Relaxed structures: Si0.90625Sn0.09375/Si on Si0.75Ge0.25(001)

Each layer is strained to the substrate's lattice, and an alloy is one quasirandom cell.

A superlattice of the two layers (Si93Sn3), relaxed in r2SCAN:
96
Lattice="7.7584 0 0 0 7.7584 0 0 0 32.8717" pbc="T T T"
Si 7.741 0 0.728
Si 3.887 3.876 0.74
Si 7.752 3.873 0.75
Si 3.899 7.754 0.718
Si 1.946 0.002 2.032
Si 1.946 3.869 2.09
Si 5.814 3.878 2.119
Si 5.814 7.75 2.115
Si 1.955 1.903 3.417
Si 1.942 5.846 3.391
Si 5.807 1.934 3.475
Si 5.817 5.815 3.492
Si 0.029 1.909 4.772
Si 3.853 1.91 4.833
Si 0.053 5.835 4.792
Si 3.825 5.834 4.8
Si 0.143 3.857 6.072
Si 3.733 3.887 6.122
Si 0.031 0.008 6.179
Si 3.854 7.733 6.227
Sn 5.84 3.956 7.508
Si 5.846 7.686 7.51
Si 1.918 0.019 7.618
Si 1.912 3.852 7.607
Si 1.828 5.816 8.923
Si 1.931 1.936 9.049
Si 5.952 5.944 9.026
Sn 5.806 1.831 9.166
Si 0.04 5.85 10.45
Sn 3.861 5.843 10.448
Si 0.14 1.93 10.569
Si 3.722 1.924 10.585
Si 0.027 3.908 11.852
Si 0.058 7.746 11.895
Si 3.824 0.089 12.007
Si 3.852 3.798 11.963
Si 5.843 0.024 13.242
Si 5.842 3.862 13.236
Si 1.914 3.895 13.292
Si 1.914 7.752 13.348
Si 5.85 1.945 14.627
Si 5.82 5.821 14.587
Si 1.908 1.956 14.657
Si 1.935 5.81 14.671
Si 3.886 1.948 15.967
Si 7.75 1.948 16.023
Si 3.896 5.817 15.981
Si 7.738 5.816 15.99
Si 3.886 0.006 17.329
Si 3.89 3.879 17.339
Si 7.746 3.889 17.362
Si 7.75 7.754 17.352
Si 5.813 0.002 18.704
Si 1.944 3.885 18.693
Si 5.813 3.881 18.714
Si 1.944 7.757 18.69
Si 1.941 1.941 20.046
Si 5.816 1.939 20.061
Si 1.945 5.821 20.053
Si 5.812 5.823 20.061
Si 0.003 1.94 21.407
Si 3.875 1.94 21.411
Si 0.001 5.821 21.407
Si 3.877 5.821 21.417
Si 0.001 0.001 22.764
Si 3.877 0.002 22.768
Si 0.001 3.88 22.763
Si 3.878 3.879 22.767
Si 1.938 0 24.121
Si 5.819 0.001 24.12
Si 1.938 3.879 24.121
Si 5.819 3.879 24.12
Si 1.939 1.939 25.475
Si 5.819 1.939 25.476
Si 1.939 5.819 25.474
Si 5.819 5.819 25.475
Si 0.001 1.938 26.831
Si 3.878 1.938 26.831
Si 0.002 5.819 26.83
Si 3.878 5.819 26.83
Si 0.003 3.878 28.183
Si 3.876 3.878 28.184
Si 0.002 7.757 28.187
Si 3.878 7.757 28.188
Si 1.939 3.877 29.545
Si 5.82 3.878 29.53
Si 1.939 7.756 29.548
Si 5.82 7.755 29.539
Si 1.939 1.939 30.905
Si 5.82 1.943 30.884
Si 1.938 5.815 30.903
Si 5.822 5.811 30.889
Si 3.891 1.941 32.247
Si 3.888 5.81 32.246
Si 7.748 1.941 32.251
Si 7.751 5.811 32.257
